Relaxed structures from a DFT study of one Kr atom in hydrogenated amorphous silicon carbonitride (SiCN:H) with 39% H (modelled as Si36N22C28H54)

They can include metastable forms, forms that only their symmetry keeps from distorting, and reference structures, such as a clean host or a free molecule. Many lattices were held, and may come from another functional. Learned potentials proposed many of the starting structures, and made any amorphous part.

A cell of the film with one added Kr (28 C, 54 H, 1 Kr, 22 N and 36 Si atoms), relaxed in r2SCAN+rVV10:
141
Lattice="11.2505 -0.0813 -0.3651 -0.0861 11.3931 0.3412 -0.3669 0.3356 11.7494" pbc="T T T"
Si 6.995 0.386 -0.084
Si 10.954 8.025 0.108
H 3.537 0.787 0.201
H 9.063 2.848 0.203
C 9.375 3.898 0.152
H 5.947 1.365 0.318
H 0.143 5.868 0.277
Si 4.001 6.306 0.324
Si 2.515 8.662 0.337
Si 5.415 8.984 0.356
H 9.253 9.591 0.429
N 9.46 8.631 0.676
Si 8.139 7.505 0.916
N 0.984 9.25 0.852
N 2.608 7.082 1.014
N -0.028 6.465 1.087
H 9.43 4.28 1.171
N 3.904 9.409 1.15
H 6.023 5.162 1.272
C 6.598 8.339 1.633
C 5.165 5.691 1.702
H 8.823 11.151 1.683
C 7.745 11.297 1.831
H 9.653 6.221 2.03
Si 1.34 6.681 2.124
H 7.745 0.766 2.165
H 4.58 4.947 2.262
N 8.718 6.565 2.27
Si 0.915 9.536 2.542
Si 5.73 7.089 2.838
H 9.312 9.34 2.782
Si 7.089 9.79 2.753
H -0.08 10.6 2.771
Si 3.932 9.307 2.925
H 10.984 4.582 2.996
N 0.534 7.945 3.1
N 2.129 5.669 3.248
H 1.986 1.115 3.253
H 4.164 2.972 3.359
N 2.392 9.921 3.373
H 5.268 11.351 3.373
H 9.683 1.034 3.536
H 9.378 4.173 3.583
H 1.77 4.8 3.64
N 4.205 7.662 3.577
C 8.625 9.213 3.639
C 5.423 10.277 3.555
Si 8.579 7.347 3.843
C 10.443 4.178 3.854
H 10.748 3.137 3.984
N 6.898 6.976 4.144
C 1.855 0.9 4.319
H 5.299 2.034 4.359
C 4.439 2.717 4.391
Si 3.059 6.603 4.415
C 9.352 0.63 4.499
H 8.294 0.892 4.633
H 0.856 1.26 4.589
H 6.072 4.887 4.562
H 5.452 10.145 4.647
Si 0.316 7.976 4.813
Si 9.525 10.169 4.934
Si 1.796 10.492 4.914
H 6.516 6.927 5.083
C 10.018 6.966 5.105
H 9.911 1.143 5.292
Si 2.991 1.974 5.276
Si 4.981 4.26 5.32
C 0.087 9.81 5.308
Si 10.525 5.186 5.423
N 1.907 7.484 5.381
N 1.916 3.286 5.521
N 3.656 5.408 5.546
H 0.995 2.942 5.782
H 8.295 4.505 6.134
Si 2.325 4.636 6.471
C 9.295 4.462 6.589
H 7.91 9.27 6.553
C 8.992 9.484 6.601
C 2.434 9.999 6.596
N 0.763 5.277 6.705
H 5.03 10.716 6.707
N 3.55 1.364 6.841
H 6.419 2.95 6.753
H 9.531 3.403 6.778
Si 9.894 7.833 6.832
C 5.596 3.65 6.987
Si 2.12 8.099 6.975
H 6.802 6.026 7.052
Si 0.629 9.998 7.126
Si 3.73 11.009 7.386
H 0.688 5.972 7.453
H 8.926 0.579 7.556
H 4.262 7.476 7.623
Si 4.228 2.689 7.829
C 0.43 8.235 7.792
H 6.383 8.389 7.933
C 3.035 4.15 8.122
Si 6.364 4.998 8.053
N 9.027 7.026 8.144
Si 9.314 10.568 8.083
C 3.32 7.439 8.192
Si 9.258 5.283 8.255
H 6.408 11.18 8.432
H 2.153 3.804 8.687
C -0.063 10.688 8.718
H 0.358 0.252 8.788
N 6.045 8.595 8.874
H 6.05 1.77 9.005
H 10.543 5.002 8.971
N 3.814 10.462 9.033
H 7.998 3.43 9.111
C 7.824 4.517 9.123
Si 3.606 5.702 9.053
N 5.341 5.833 9.174
C 4.994 1.862 9.289
Si 3.506 8.763 9.543
Si 0.453 8.976 9.508
C 8.432 9.795 9.53
Si 6.621 10.145 9.473
Si 8.861 7.941 9.658
Si 5.93 7.266 9.999
H 4.967 2.56 10.137
N 10.531 8.149 10.168
Si 4.25 11.623 10.262
H 2.473 1.687 10.421
N 1.974 8.952 10.356
H 8.944 10.274 10.371
H 7.578 1.436 10.764
C 3.001 5.406 10.811
C 2.877 0.808 10.943
Si 7.699 5.099 10.894
H 1.903 5.385 10.86
C 7.63 7.012 10.879
Kr 10.655 1.245 11.041
H 3.342 4.378 11.01
C 4.52 7.953 10.979
C 5.726 10.725 11.059
H 1.977 11.483 11.378
H 10.006 4.256 11.456
H 6.421 4.614 11.481

A cell of the film with one added Kr (28 C, 54 H, 1 Kr, 22 N and 36 Si atoms), relaxed in r2SCAN+rVV10:
141
Lattice="11.2505 -0.0813 -0.3651 -0.0861 11.3931 0.3412 -0.3669 0.3356 11.7494" pbc="T T T"
Si 7.044 0.368 -0.094
H 9.113 2.826 0.076
C 9.384 3.889 0.095
Si 10.948 8.015 0.122
H 3.575 0.786 0.22
H 6.04 1.405 0.269
H 0.145 5.86 0.289
Si 3.994 6.303 0.337
Si 2.507 8.661 0.353
Si 5.411 8.98 0.369
H 9.248 9.579 0.441
N 9.453 8.618 0.69
Kr 0.591 1.748 0.938
Si 8.131 7.495 0.928
N 0.973 9.248 0.867
N 2.602 7.081 1.03
H 9.456 4.202 1.137
N -0.031 6.454 1.1
N 3.9 9.405 1.163
H 6.016 5.158 1.281
C 6.593 8.331 1.645
C 5.159 5.686 1.713
H 8.837 11.141 1.717
C 7.756 11.286 1.843
H 9.64 6.198 2.039
Si 1.335 6.67 2.138
H 7.742 0.76 2.169
H 4.574 4.941 2.271
N 8.709 6.551 2.28
Si 0.907 9.52 2.561
H 9.309 9.329 2.793
Si 7.088 9.782 2.764
H -0.098 10.568 2.805
Si 5.725 7.082 2.851
Si 3.928 9.298 2.938
H 10.989 4.57 3.005
N 0.527 7.929 3.116
H 2.082 1.071 3.261
N 2.128 5.659 3.261
H 4.156 2.962 3.372
N 2.385 9.901 3.389
H 5.265 11.346 3.377
H 9.69 1.023 3.54
H 9.377 4.171 3.581
N 4.202 7.655 3.593
C 5.42 10.272 3.564
H 1.772 4.789 3.654
C 8.623 9.203 3.651
C 10.44 4.171 3.86
Si 8.575 7.337 3.854
H 10.738 3.128 3.993
N 6.894 6.968 4.156
C 1.883 0.885 4.32
H 5.299 2.031 4.371
C 4.438 2.712 4.404
Si 3.055 6.595 4.43
C 9.356 0.623 4.504
H 0.875 1.267 4.518
H 8.3 0.894 4.637
H 6.063 4.887 4.574
H 5.451 10.145 4.656
Si 0.312 7.968 4.829
Si 9.522 10.162 4.944
Si 1.795 10.481 4.931
H 6.511 6.928 5.096
C 10.014 6.958 5.117
H 9.919 1.134 5.296
Si 2.994 1.965 5.293
Si 4.975 4.255 5.33
C 0.084 9.804 5.325
Si 10.518 5.177 5.431
N 1.902 7.476 5.397
N 1.912 3.271 5.535
N 3.648 5.4 5.56
H 0.991 2.925 5.794
H 8.281 4.514 6.13
Si 2.317 4.625 6.484
C 9.279 4.459 6.59
H 7.905 9.265 6.562
C 8.986 9.478 6.61
C 2.43 9.991 6.615
N 0.754 5.264 6.715
H 5.026 10.705 6.722
H 6.415 2.951 6.765
H 9.503 3.397 6.779
Si 9.888 7.828 6.843
N 3.551 1.357 6.858
C 5.589 3.648 6.996
Si 2.113 8.093 6.991
H 6.781 6.033 7.056
Si 0.625 9.995 7.145
Si 3.727 11.002 7.403
H 0.679 5.957 7.466
H 8.918 0.571 7.563
H 4.253 7.472 7.639
Si 4.226 2.684 7.843
C 0.422 8.231 7.806
H 6.378 8.38 7.941
C 3.029 4.143 8.136
Si 6.35 5.001 8.056
Si 9.308 10.56 8.094
N 9.019 7.022 8.154
C 3.311 7.434 8.209
Si 9.244 5.278 8.258
H 6.406 11.174 8.443
H 2.148 3.794 8.702
C -0.071 10.683 8.74
N 6.042 8.589 8.881
H 6.056 1.768 9.012
H 10.529 4.989 8.97
N 3.812 10.457 9.05
H 7.976 3.43 9.112
C 7.807 4.518 9.122
Si 3.596 5.697 9.067
N 5.331 5.83 9.185
H 0.254 11.639 9.164
C 5.001 1.858 9.299
Si 0.445 8.969 9.523
C 8.429 9.789 9.543
Si 6.619 10.136 9.482
Si 3.497 8.759 9.559
Si 8.855 7.934 9.67
Si 5.921 7.263 10.009
H 4.974 2.556 10.147
N 10.525 8.137 10.183
Si 4.257 11.62 10.274
N 1.966 8.95 10.372
H 8.943 10.271 10.381
H 2.5 1.701 10.453
H 7.675 1.346 10.747
C 2.989 5.405 10.825
Si 7.681 5.098 10.892
H 1.891 5.392 10.871
C 7.619 7.008 10.889
C 2.897 0.813 10.966
H 3.322 4.375 11.026
C 4.512 7.951 10.991
C 5.731 10.717 11.07
H 9.999 4.314 11.376
H 1.985 11.502 11.414
H 6.41 4.606 11.488

A cell of the film with one added Kr (28 C, 54 H, 1 Kr, 22 N and 36 Si atoms), relaxed in r2SCAN+rVV10:
141
Lattice="11.2505 -0.0813 -0.3651 -0.0861 11.3931 0.3412 -0.3669 0.3356 11.7494" pbc="T T T"
Si 7.001 0.37 -0.081
H 9.154 2.798 0.053
C 9.417 3.865 0.065
Si 10.923 8.016 0.129
H 3.532 0.771 0.229
H 5.985 1.391 0.293
H 0.117 5.858 0.304
Si 3.967 6.301 0.342
Si 2.483 8.659 0.357
Si 5.386 8.976 0.376
H 9.215 9.575 0.443
N 9.426 8.617 0.696
Si 8.108 7.488 0.934
N 0.95 9.249 0.87
N 2.577 7.08 1.036
H 9.528 4.177 1.103
N -0.058 6.457 1.112
N 3.875 9.402 1.17
Kr 1.413 2.845 1.272
H 5.987 5.151 1.285
C 5.13 5.681 1.718
C 6.569 8.327 1.651
H 8.805 11.142 1.715
C 7.725 11.285 1.848
H 9.616 6.194 2.046
Si 1.31 6.678 2.147
H 7.713 0.756 2.178
H 4.545 4.936 2.277
N 8.686 6.548 2.288
Si 0.887 9.534 2.561
H 9.285 9.329 2.8
Si 7.063 9.779 2.769
H -0.099 10.609 2.789
Si 5.7 7.078 2.856
Si 3.904 9.297 2.945
H 10.958 4.581 3.008
N 0.501 7.944 3.12
H 2.062 1.052 3.268
N 2.097 5.672 3.275
H 4.133 2.962 3.379
N 2.364 9.905 3.396
H 5.242 11.343 3.384
H 9.655 1.025 3.551
H 9.349 4.172 3.586
N 4.179 7.654 3.6
C 5.397 10.269 3.57
H 1.747 4.796 3.659
C 8.598 9.202 3.656
C 10.413 4.175 3.861
Si 8.551 7.336 3.859
H 10.717 3.134 3.99
N 6.87 6.965 4.162
C 1.858 0.882 4.327
H 5.274 2.03 4.379
C 4.413 2.712 4.411
Si 3.03 6.599 4.439
C 9.325 0.623 4.515
H 0.85 1.268 4.516
H 6.04 4.886 4.585
H 8.27 0.891 4.653
H 5.427 10.141 4.662
Si 0.287 7.972 4.833
Si 1.771 10.479 4.94
Si 9.495 10.162 4.952
H 6.487 6.926 5.101
C 9.99 6.96 5.122
H 9.891 1.133 5.306
Si 2.968 1.963 5.299
Si 4.949 4.254 5.339
C 0.058 9.806 5.332
Si 10.492 5.178 5.433
N 1.877 7.481 5.404
N 1.886 3.27 5.539
N 3.622 5.399 5.567
H 0.965 2.923 5.796
H 8.254 4.515 6.13
Si 2.291 4.623 6.488
C 9.252 4.459 6.59
H 7.879 9.26 6.569
C 8.96 9.476 6.618
C 2.404 9.99 6.623
N 0.729 5.265 6.717
H 5 10.704 6.727
H 6.387 2.946 6.772
H 9.475 3.397 6.777
Si 9.863 7.826 6.849
N 3.525 1.355 6.864
C 5.562 3.643 7.006
Si 2.088 8.094 6.999
H 6.755 6.028 7.066
Si 0.599 9.995 7.152
Si 3.702 11.001 7.409
H 0.654 5.959 7.466
H 8.89 0.566 7.574
H 4.231 7.472 7.641
C 0.397 8.23 7.813
Si 4.197 2.682 7.851
H 6.361 8.374 7.956
C 3.002 4.142 8.141
Si 6.327 4.995 8.066
Si 9.28 10.556 8.102
N 8.995 7.019 8.159
C 3.29 7.432 8.211
Si 9.22 5.275 8.259
H 6.379 11.168 8.451
H 2.121 3.797 8.708
C -0.098 10.68 8.749
N 6.018 8.582 8.894
H 6.019 1.765 9.031
H 10.508 4.985 8.966
H 7.959 3.423 9.108
C 7.787 4.51 9.126
Si 3.573 5.697 9.069
N 3.787 10.454 9.055
N 5.308 5.822 9.196
H 0.226 11.636 9.173
C 4.963 1.856 9.312
Si 0.421 8.966 9.53
Si 6.59 10.133 9.493
Si 3.476 8.755 9.563
C 8.402 9.783 9.552
Si 8.832 7.928 9.678
Si 5.9 7.253 10.021
H 4.932 2.554 10.159
N 10.501 8.134 10.19
Si 4.219 11.616 10.284
N 1.944 8.945 10.376
H 8.918 10.266 10.388
H 2.462 1.7 10.466
H 7.62 1.365 10.76
C 2.961 5.411 10.822
Si 7.681 5.079 10.901
H 1.863 5.406 10.865
C 7.602 6.994 10.898
C 2.852 0.806 10.974
H 3.283 4.378 11.023
C 4.49 7.947 10.999
C 5.698 10.717 11.078
H 10.013 4.296 11.308
H 1.935 11.501 11.417
H 6.424 4.58 11.518

A cell of the film with one added Kr (28 C, 54 H, 1 Kr, 22 N and 36 Si atoms), relaxed in r2SCAN+rVV10:
141
Lattice="11.2505 -0.0813 -0.3651 -0.0861 11.3931 0.3412 -0.3669 0.3356 11.7494" pbc="T T T"
Si 7.048 0.349 -0.101
H 9.28 2.8 0.011
C 9.549 3.865 -0.002
Si 10.965 8.012 0.117
H 3.559 0.787 0.217
H 6.029 1.354 0.308
H 0.163 5.857 0.297
Si 3.993 6.307 0.33
Si 2.52 8.667 0.345
Si 5.425 8.968 0.362
H 9.244 9.554 0.411
N 9.465 8.604 0.682
Si 8.151 7.472 0.92
N 0.986 9.254 0.857
H 9.706 4.188 1.028
N 2.613 7.092 1.027
N -0.013 6.456 1.103
H 6.033 5.212 1.21
N 3.916 9.404 1.158
C 6.608 8.308 1.633
H 8.873 11.038 1.629
C 5.168 5.689 1.687
C 7.805 11.224 1.793
H 9.67 6.195 2.031
H 7.857 0.684 2.135
Si 1.353 6.68 2.138
H 4.627 4.9 2.227
N 8.734 6.535 2.274
Si 0.926 9.537 2.55
Kr 7.296 3.148 2.654
Si 7.112 9.758 2.74
Si 5.736 7.071 2.841
H 9.331 9.308 2.792
H -0.066 10.603 2.782
Si 3.947 9.302 2.933
N 0.546 7.946 3.11
H 2.001 1.116 3.272
N 2.155 5.669 3.255
H 5.302 11.346 3.336
H 4.141 2.954 3.392
H -0.1 4.617 3.409
N 2.406 9.919 3.383
H 9.672 1.022 3.544
H 9.481 4.306 3.51
C 5.45 10.273 3.54
H 1.805 4.797 3.648
N 4.221 7.657 3.594
C 8.638 9.186 3.644
Si 8.592 7.323 3.846
C 10.512 4.195 3.858
H 10.687 3.128 4.009
N 6.911 6.941 4.141
C 1.847 0.897 4.334
H 5.254 2.014 4.415
C 4.408 2.713 4.43
Si 3.068 6.601 4.434
C 9.343 0.611 4.504
H 8.284 0.865 4.638
H 0.839 1.248 4.582
H 6.028 4.912 4.6
H 5.488 10.165 4.634
Si 0.324 7.976 4.822
Si 9.528 10.153 4.938
Si 1.802 10.488 4.924
H 6.527 6.914 5.081
C 10.031 6.961 5.111
H 9.897 1.124 5.301
Si 2.96 1.973 5.312
Si 4.955 4.256 5.35
C 0.092 9.806 5.319
Si 10.543 5.187 5.431
N 1.912 7.483 5.391
N 1.886 3.281 5.56
N 3.636 5.404 5.577
H 0.96 2.945 5.814
H 8.282 4.538 6.08
Si 2.31 4.632 6.504
C 9.273 4.463 6.551
H 7.914 9.256 6.558
C 8.995 9.473 6.606
C 2.438 9.993 6.608
H 9.479 3.397 6.735
N 0.758 5.286 6.745
H 5.028 10.728 6.715
H 6.407 2.942 6.763
Si 9.901 7.827 6.836
N 3.531 1.358 6.87
C 5.584 3.638 7.006
Si 2.125 8.094 6.987
H 6.772 6.026 7.068
Si 0.633 9.997 7.139
Si 3.728 11.006 7.401
H 0.684 5.986 7.487
H 8.921 0.563 7.565
H 4.266 7.46 7.636
C 0.434 8.234 7.801
Si 4.22 2.679 7.853
H 6.409 8.351 7.949
C 3.029 4.138 8.148
Si 6.353 4.986 8.066
N 9.032 7.015 8.143
Si 9.314 10.553 8.09
Si 9.249 5.269 8.225
C 3.324 7.427 8.203
H 6.412 11.152 8.431
H 2.148 3.793 8.716
C -0.064 10.682 8.736
H 10.541 4.97 8.919
N 6.056 8.565 8.882
H 6.05 1.753 9.013
N 3.822 10.45 9.044
H 7.998 3.415 9.083
C 7.826 4.502 9.105
Si 3.6 5.692 9.072
N 5.337 5.806 9.204
H 0.258 11.639 9.16
C 4.997 1.848 9.306
Si 0.458 8.968 9.518
C 8.437 9.776 9.538
Si 6.623 10.12 9.476
Si 3.512 8.751 9.552
Si 8.871 7.922 9.664
Si 5.937 7.24 10.015
H 4.979 2.545 10.155
N 10.541 8.131 10.177
Si 4.252 11.61 10.277
H 2.49 1.695 10.444
N 1.981 8.948 10.365
H 8.95 10.263 10.374
H 7.645 1.371 10.735
C 2.978 5.41 10.824
Si 7.766 5.068 10.883
H 1.88 5.412 10.864
C 7.647 6.981 10.883
C 2.882 0.809 10.965
H 3.297 4.377 11.031
C 4.524 7.942 10.985
C 5.734 10.705 11.06
H 10.126 4.284 11.201
H 1.967 11.502 11.414
H 6.533 4.55 11.53

A cell of the film with one added Kr (28 C, 54 H, 1 Kr, 22 N and 36 Si atoms), relaxed in r2SCAN+rVV10:
141
Lattice="11.2074 -0.1609 0 -0.1613 11.5685 -0.4409 -0.002 -0.445 11.0987" pbc="T T T"
C 0.985 8.033 -0.198
C 5.535 8.33 -0.249
Si 3.727 2.127 -0.013
H 0.113 8.617 0.13
N 3.33 3.81 0.232
N 8.114 6.797 0.198
N 6.538 10.941 0.249
Kr -0.025 4.869 0.255
C 5.618 2.368 0.356
Si 4.632 6.844 0.412
Si 7.427 5.245 0.557
H 6.266 0.281 0.739
N 5.68 5.448 0.707
H 1.502 7.622 0.663
H 10.066 10.605 0.701
N 9.058 10.543 0.817
Si 2.862 11.021 0.849
H 8.555 7.276 0.979
Si 5.796 9.63 1.011
Si 4.862 3.975 1.086
H 5.891 1.79 1.249
N 3.188 1.185 1.336
H 0.64 11.25 1.425
H 2.998 8.076 1.749
N 4.292 10.221 1.669
H 0.35 2.193 1.938
C 3.656 7.229 1.934
N 7.059 9.08 2.042
C 1.424 10.724 1.977
H 1.133 9.67 2.069
C 8.021 4.636 2.225
H 3.04 6.353 2.168
H 9.111 4.593 2.322
H 7.638 3.621 2.409
Si 8.562 9.856 2.365
H 0.483 4.727 2.62
H 6.902 8.226 2.572
H 10.452 10.979 2.615
H 9.52 8.755 2.679
C 4.26 3.611 2.787
H 4.26 7.477 2.805
Si 3.482 1.914 2.946
H 3.533 4.395 3.031
H 7.627 5.277 3.025
H 5.755 1.236 3.322
Si 4.478 10.714 3.34
Si 0.457 2.508 3.389
N 0.472 4.224 3.499
H 5.037 3.646 3.551
C 4.805 0.953 3.795
H 1.267 7.195 3.791
H 5.793 7.431 3.858
N 8.49 10.822 3.917
H 9.417 2.12 4.037
C 2.003 1.73 4.112
Si 1.769 -0.188 4.173
H 3.858 6.091 4.156
N 10.303 1.671 4.27
N 5.828 10.068 4.3
N 2.992 10.505 4.255
Si 10.236 -0.062 4.364
H 7.195 1.897 4.682
C 1.339 6.81 4.819
N 0.248 11.114 4.84
H 5.171 4.7 4.931
Si 0.555 5.102 4.976
H 9.426 5.722 5.035
Si 5.752 8.444 4.951
Si 7.138 11.065 5.02
Si 3.163 6.776 5.244
H 8.205 8.189 5.305
H 0.783 7.517 5.45
Si 5.026 1.27 5.611
C 6.885 1.35 5.582
C 10.059 5.127 5.704
H 9.597 4.14 5.816
C 4.053 8.365 5.78
Si 2.247 2.526 5.859
C 7.339 7.941 5.936
Si 3.429 10.162 5.886
N 1.575 4.139 5.989
H 7.332 4.547 6.025
H 7.283 6.848 6.031
Si 4.909 4.375 6.349
C 4.06 2.643 6.44
H 9.557 1.901 6.572
N 4.707 -0.099 6.715
H 10.057 5.613 6.687
H 0.212 2.149 6.896
C 6.741 4.146 6.86
C 3.704 5.797 6.854
C 7.32 10.646 6.912
Si 0.767 -0.143 6.99
C 1.166 1.656 7.132
Si 7.259 2.339 7.118
C 2.093 10.415 7.158
H 1.656 9.425 7.312
Si 2.097 5.001 7.403
Si 4.214 7.498 7.407
H 10.163 9.71 7.441
C 9.008 1.867 7.52
Si 7.211 8.854 7.565
C 10.358 10.774 7.647
H 7.011 4.745 7.736
H 1.126 6.105 7.667
Si 5.881 -0.178 8.007
N 5.695 8.12 8.039
Si 8.861 0.117 8.225
Si 4.482 2.277 8.271
H 9.543 2.476 8.259
C 6.175 1.59 8.453
H 0.728 8.808 8.723
H 10.801 10.78 8.659
Si 1.621 2.236 8.821
N 2.071 3.934 8.781
N 3.287 8.12 8.787
Si 2.995 11.026 8.763
N 4.685 3.856 8.954
C 4.805 10.584 8.978
H 6.959 6.227 9.162
H 9.143 8.573 9.239
C 3.175 1.314 9.344
H 5.605 4.095 9.309
C 8.068 8.803 9.33
H 7.929 4.07 9.361
Si 4.829 8.775 9.374
H 3.277 6.61 9.66
Si 1.858 8.643 9.663
H 0.503 2.005 9.778
Si 3.328 4.313 9.91
C 8.388 0.444 10.061
Si 6.989 1.855 10.129
Si 7.224 7.307 10.148
H 5.184 -0.362 10.289
C 7.881 3.532 10.317
H 0.59 6.752 10.314
N 2.408 10.191 10.277
N 3.437 5.905 10.384
H 9.293 0.913 10.488
H 8.931 3.291 10.522
Si 8.024 10.373 10.527

A cell of the film with one added Kr (28 C, 54 H, 1 Kr, 22 N and 36 Si atoms), relaxed in r2SCAN+rVV10:
141
Lattice="11.2074 -0.1609 0 -0.1613 11.5685 -0.4409 -0.002 -0.445 11.0987" pbc="T T T"
C 5.52 8.336 -0.23
C 1.049 7.982 -0.115
Si 3.69 2.125 -0.008
H 0.09 8.472 0.11
N 3.289 3.811 0.23
N 8.069 6.804 0.264
N 6.519 10.947 0.259
C 5.581 2.364 0.367
Si 4.627 6.842 0.426
Si 7.403 5.237 0.59
N 5.659 5.435 0.723
H 10.052 10.619 0.72
H 6.251 0.288 0.753
H 1.583 7.797 0.811
N 9.045 10.559 0.839
Si 2.842 11.007 0.86
Si 5.782 9.637 1.026
Si 4.823 3.972 1.09
H 8.483 7.283 1.059
N 3.167 1.172 1.341
H 5.841 1.788 1.265
H 0.622 11.226 1.444
N 4.278 10.221 1.686
H 3.058 8.095 1.843
H 0.349 2.115 1.909
C 3.693 7.22 1.969
C 1.41 10.705 1.994
N 7.048 9.098 2.06
H 1.121 9.651 2.088
C 8.033 4.604 2.231
H 3.066 6.354 2.207
H 9.128 4.552 2.265
H 7.653 3.588 2.415
Si 8.551 9.873 2.387
H 0.542 4.665 2.476
H 6.887 8.251 2.6
H 10.442 10.99 2.629
H 9.505 8.771 2.705
C 4.223 3.605 2.789
H 4.345 7.424 2.816
Si 3.475 1.899 2.951
H 3.48 4.375 3.032
H 7.687 5.236 3.059
H 5.756 1.231 3.339
Si 0.478 2.48 3.346
N 0.586 4.196 3.375
Si 4.472 10.712 3.357
H 5.002 3.655 3.551
H 1.402 7.187 3.683
Si 1.599 11.367 3.746
C 4.802 0.951 3.807
H 5.829 7.443 3.884
N 8.483 10.846 3.935
H 9.43 2.146 4.019
C 2 1.708 4.114
H 3.985 6.095 4.168
N 10.314 1.695 4.256
N 5.829 10.078 4.318
N 2.986 10.497 4.271
Si 10.23 -0.04 4.373
H 9.494 5.563 4.518
H 7.188 1.906 4.709
C 1.43 6.801 4.712
Si 0.618 5.108 4.842
H 5.212 4.646 4.93
N 0.234 11.121 4.854
Si 5.771 8.457 4.975
Si 7.133 11.076 5.042
Si 3.229 6.772 5.218
H 0.852 7.511 5.319
H 8.224 8.208 5.338
C 10.067 5.219 5.388
Si 5.015 1.269 5.625
C 6.873 1.357 5.607
H 9.608 4.29 5.746
C 4.069 8.37 5.794
Si 2.232 2.525 5.851
N 1.566 4.148 5.938
Si 3.421 10.158 5.904
H 7.305 6.856 6.045
C 7.356 7.951 5.963
H 7.351 4.557 6.079
H 9.962 5.977 6.167
C 4.046 2.641 6.45
Si 4.924 4.36 6.352
H 9.539 1.91 6.591
N 4.694 -0.099 6.732
C 3.734 5.787 6.833
H 0.191 2.156 6.88
C 6.743 4.145 6.896
C 7.308 10.649 6.938
Si 0.754 -0.135 7.002
C 1.145 1.671 7.135
Si 7.247 2.338 7.146
C 2.074 10.409 7.169
H 1.627 9.422 7.326
Si 2.109 5.016 7.351
Si 4.22 7.489 7.414
C 8.997 1.867 7.543
H 10.161 9.715 7.469
H 1.195 6.167 7.562
Si 7.21 8.856 7.593
C 10.351 10.781 7.669
H 6.985 4.737 7.785
Si 5.865 -0.177 8.029
N 5.694 8.118 8.059
Si 8.85 0.119 8.247
Si 4.459 2.272 8.283
H 9.533 2.474 8.282
C 6.157 1.591 8.478
H 0.711 8.731 8.75
H 10.798 10.795 8.68
Si 1.588 2.273 8.821
N 2.049 3.972 8.756
Kr 10.021 5.579 8.813
N 3.282 8.105 8.791
Si 2.962 11.019 8.777
N 4.66 3.851 8.963
C 4.776 10.583 8.993
H 6.948 6.226 9.206
H 5.576 4.085 9.332
H 9.136 8.579 9.274
C 3.133 1.316 9.351
H 7.868 4.044 9.397
Si 4.815 8.773 9.386
C 8.059 8.804 9.362
H 3.291 6.61 9.665
Si 1.851 8.598 9.686
H 0.467 2.094 9.79
Si 3.3 4.321 9.908
C 8.374 0.445 10.083
Si 6.971 1.848 10.159
Si 7.208 7.311 10.187
H 5.156 -0.367 10.307
N 2.379 10.165 10.288
C 7.869 3.521 10.36
N 3.441 5.907 10.392
H 9.276 0.918 10.511
H 8.937 3.314 10.539
H 0.822 6.562 10.542
Si 8.011 10.377 10.549
